Relaxed structures: In0.125Al0.875As0.25Sb0.75/In0.375Al0.5Ga0.125As0.5Sb0.5 on AlSb(001)

Each layer is strained to the substrate's lattice, and an alloy is one quasirandom cell.

Bulk In0.375Al0.5Ga0.125As0.5Sb0.5, strained in its (001) plane (8 Al, 8 As, 2 Ga, 6 In and 8 Sb atoms), relaxed in r2SCAN+rVV10:
32
Lattice="8.7186 0 0 0 8.7186 0 0 0 11.8497" pbc="T T T"
Al 0.007 0.156 0.558
In 4.322 0.012 0.668
Al 8.625 4.231 0.668
Al 4.486 4.327 0.776
As 6.579 4.297 2.091
Sb 6.656 0.019 2.171
Sb 2.177 4.236 2.17
Sb 2.036 0.131 2.266
In 6.661 6.399 3.682
In 6.555 2.276 3.8
In 2.056 6.514 3.784
Al 2.166 2.213 3.918
As 4.303 2.124 5.256
As 0.066 2.319 5.275
Sb 4.395 6.616 5.311
As 8.681 6.394 5.356
In 8.642 0.014 6.642
Ga 4.46 0.13 6.746
Al 8.712 4.336 6.734
In 4.353 4.257 6.83
Sb 2.246 0.026 8.222
As 6.492 0.051 8.193
As 2.03 4.32 8.175
As 6.674 4.325 8.17
Al 6.656 2.206 9.526
Al 2.153 6.39 9.527
Ga 6.566 6.53 9.463
Al 2.039 2.314 9.63
Sb 4.381 2.305 10.939
As 8.676 2.218 11.012
Sb 4.382 6.404 10.974
Sb 8.7 6.532 11.062

A superlattice of the two layers (32 Al, 19 As, 2 Ga, 14 In and 29 Sb atoms), relaxed in r2SCAN:
96
Lattice="8.7186 0 0 0 8.7186 0 0 0 35.7809" pbc="T T T"
Al 8.71 0.014 0.821
Al 4.348 4.221 0.803
In 0.018 4.353 0.753
Al 4.372 0.108 0.921
As 6.577 0.067 2.235
As 2.151 8.676 2.168
Sb 6.48 4.308 2.356
Sb 2.25 4.417 2.375
Al 6.535 6.684 3.621
Al 2.185 6.724 3.697
In 2.073 2.029 3.835
Al 6.647 2.049 3.781
Sb 4.39 6.623 5.205
Sb 8.688 6.592 5.196
Sb 4.467 2.125 5.299
As 8.591 2.118 5.328
Al 8.683 4.272 6.625
Al 4.378 4.386 6.692
Al 8.593 0.072 6.753
Al 4.486 8.712 6.833
Sb 2.176 0.012 8.165
As 6.547 0.008 8.204
Sb 2.158 4.344 8.193
Sb 6.55 4.36 8.239
Al 6.54 6.685 9.625
Al 6.525 2.038 9.651
Al 2.203 2.143 9.732
Al 2.188 6.572 9.705
Sb 8.703 2.013 11.181
Sb 4.397 6.597 11.232
Sb 8.695 6.699 11.153
Sb 4.388 2.114 11.266
In 8.653 4.368 12.626
Al 4.421 4.36 12.694
Al 0.003 8.695 12.898
Al 4.374 8.708 12.906
Sb 2.234 4.441 14.17
As 2.175 8.646 14.209
As 6.565 0.004 14.266
Sb 6.486 4.351 14.344
In 2.111 2.121 15.734
Al 6.634 2.052 15.73
Al 2.175 6.629 15.664
Al 6.554 6.665 15.702
Sb 4.466 2.19 17.243
As 8.618 2.168 17.228
Sb 4.354 6.501 17.195
Sb 0.016 6.553 17.241
Al 8.715 0.135 18.643
Al 8.632 4.227 18.683
Al 4.47 4.347 18.769
In 4.323 8.697 18.895
As 6.571 4.314 20.105
Sb 2.177 4.218 20.201
Sb 6.692 8.714 20.306
Sb 1.994 0.134 20.384
In 6.558 2.302 21.849
In 6.668 6.362 21.775
In 2.044 6.484 21.842
Al 2.159 2.229 21.995
As 4.305 2.137 23.317
As 0.06 2.336 23.346
As 8.689 6.383 23.44
Sb 4.385 6.613 23.374
In 8.646 0.02 24.71
Ga 4.459 0.134 24.807
Al 8.714 4.336 24.812
In 4.352 4.263 24.899
As 2.027 4.32 26.242
As 6.676 4.326 26.233
Sb 2.25 0.029 26.301
As 6.49 0.052 26.262
Ga 6.568 6.52 27.531
Al 6.656 2.216 27.589
Al 2.148 6.381 27.599
Al 2.036 2.327 27.701
Sb 4.383 2.349 28.997
Sb 4.383 6.365 29.037
As 8.672 2.231 29.082
Sb 8.696 6.526 29.138
In 4.313 0.015 30.481
Al 0.008 0.162 30.462
Al 8.611 4.23 30.611
Al 4.489 4.324 30.751
Sb 6.613 0.034 32.009
Sb 2.076 0.136 32.112
Sb 2.151 4.236 32.13
As 6.592 4.297 32.087
In 6.639 6.48 33.593
In 6.54 2.203 33.738
In 2.074 6.565 33.682
Al 2.174 2.158 33.818
As 0.086 2.07 35.173
As 4.273 2.142 35.221
As 8.684 6.654 35.228
Sb 4.387 6.547 35.26
